Relaxed crystal structures

BaGa2B2O7 (Cmcm), relaxed in r2SCAN:
{"group": "Cmcm", "cell": {"a": 11.707, "b": 8.73, "c": 5.81}, "sites": [["Ba", "4c", 0, 0.195, 0.25], ["Ga", "8g", 0.2085, 0.9191, 0.25], ["B", "8g", 0.1114, 0.6067, 0.25], ["O", "4c", 0, 0.6662, 0.25], ["O", "8e", 0.1336, 0, 0], ["O", "8g", 0.1336, 0.4531, 0.25], ["O", "8g", 0.1989, 0.7082, 0.25]]}
